Relaxed structures: Cu(111) on Ti-ended Ti2GaC(0001) (211 MAX structure)

The metal film is strained to fit the substrate, and the learned potential PET-MAD placed it. DFT then relaxed the substrate's upper half and the film's two nearest planes, with the rest of the film rigid.

The substrate's slab alone (18 C, 18 Ga and 36 Ti atoms), relaxed in r2SCAN+rVV10:
72
Lattice="9.1835 0 0 4.5918 7.9532 0 0 0 30.5747" pbc="T T F"
Ga 1.53 0.884 5.5
Ga 4.591 0.884 5.5
Ga 7.652 0.884 5.5
Ga 3.06 3.535 5.5
Ga 6.122 3.535 5.5
Ga 9.183 3.535 5.5
Ga 4.591 6.186 5.5
Ga 7.652 6.186 5.5
Ga 10.713 6.186 5.5
Ti 3.062 1.768 7.637
Ti 6.123 1.768 7.637
Ti 9.184 1.768 7.637
Ti 4.592 4.419 7.637
Ti 7.653 4.419 7.637
Ti 10.714 4.419 7.637
Ti 6.123 7.07 7.637
Ti 9.184 7.07 7.637
Ti 12.245 7.07 7.637
C 0 0 8.8
C 3.061 0 8.8
C 6.123 0 8.8
C 1.531 2.651 8.8
C 4.592 2.651 8.8
C 7.653 2.651 8.8
C 3.061 5.302 8.8
C 6.122 5.302 8.8
C 9.184 5.302 8.8
Ti 1.531 0.884 9.931
Ti 4.592 0.884 9.931
Ti 7.653 0.884 9.931
Ti 3.061 3.535 9.931
Ti 6.122 3.535 9.931
Ti 9.184 3.535 9.931
Ti 4.592 6.186 9.931
Ti 7.653 6.186 9.931
Ti 10.714 6.186 9.931
Ga 3.061 1.767 12.116
Ga 6.122 1.767 12.116
Ga 9.184 1.767 12.116
Ga 4.592 4.418 12.116
Ga 7.653 4.418 12.116
Ga 10.714 4.418 12.116
Ga 6.122 7.069 12.116
Ga 9.184 7.069 12.116
Ga 12.245 7.069 12.116
Ti 1.53 0.884 14.291
Ti 4.591 0.884 14.291
Ti 7.652 0.884 14.291
Ti 3.06 3.535 14.291
Ti 6.121 3.535 14.291
Ti 9.182 3.535 14.291
Ti 4.591 6.186 14.291
Ti 7.652 6.186 14.291
Ti 10.713 6.186 14.291
C 3.06 0.001 15.458
C 6.121 0.001 15.458
C 9.182 0.001 15.458
C 4.591 2.652 15.458
C 7.652 2.652 15.458
C 10.713 2.652 15.458
C 6.121 5.303 15.458
C 9.182 5.303 15.458
C 12.244 5.303 15.458
Ti 3.061 1.768 16.573
Ti 6.122 1.768 16.573
Ti 9.183 1.768 16.573
Ti 4.591 4.419 16.573
Ti 7.652 4.419 16.573
Ti 10.713 4.419 16.573
Ti 6.122 7.07 16.573
Ti 9.183 7.07 16.573
Ti 12.244 7.07 16.573

The strained film alone (52 Cu atoms), relaxed in r2SCAN+rVV10:
52
Lattice="9.1835 0 0 4.5918 7.9532 0 0 0 30.5747" pbc="T T F"
Cu 1.15 0.578 18.924
Cu 3.623 1.189 18.924
Cu 6.095 1.801 18.924
Cu 8.568 2.413 18.924
Cu 1.857 3.025 18.924
Cu 4.329 3.636 18.924
Cu 6.802 4.248 18.924
Cu 9.274 4.86 18.924
Cu 11.747 5.472 18.924
Cu 5.036 6.084 18.924
Cu 7.508 6.696 18.924
Cu 9.981 7.307 18.924
Cu 12.453 7.919 18.924
Cu 6.448 0.375 20.948
Cu 8.921 0.987 20.948
Cu 2.21 1.598 20.948
Cu 4.682 2.21 20.948
Cu 7.155 2.822 20.948
Cu 9.627 3.434 20.948
Cu 2.916 4.045 20.948
Cu 5.388 4.657 20.948
Cu 7.861 5.269 20.948
Cu 10.334 5.881 20.948
Cu 12.806 6.493 20.948
Cu 6.095 7.104 20.948
Cu 8.567 7.716 20.948
Cu 2.562 0.173 22.984
Cu 5.035 0.785 22.984
Cu 7.507 1.397 22.984
Cu 9.98 2.009 22.984
Cu 3.269 2.621 22.984
Cu 5.741 3.232 22.984
Cu 8.214 3.844 22.984
Cu 10.686 4.456 22.984
Cu 3.975 5.068 22.984
Cu 6.448 5.679 22.984
Cu 8.92 6.291 22.984
Cu 11.393 6.903 22.984
Cu 4.682 7.515 22.984
Cu 1.15 0.581 25.04
Cu 3.622 1.193 25.04
Cu 6.095 1.805 25.04
Cu 8.567 2.417 25.04
Cu 1.856 3.028 25.04
Cu 4.328 3.64 25.04
Cu 6.801 4.252 25.04
Cu 9.273 4.864 25.04
Cu 11.746 5.476 25.04
Cu 5.035 6.087 25.04
Cu 7.507 6.699 25.04
Cu 9.98 7.311 25.04
Cu 12.452 7.923 25.04
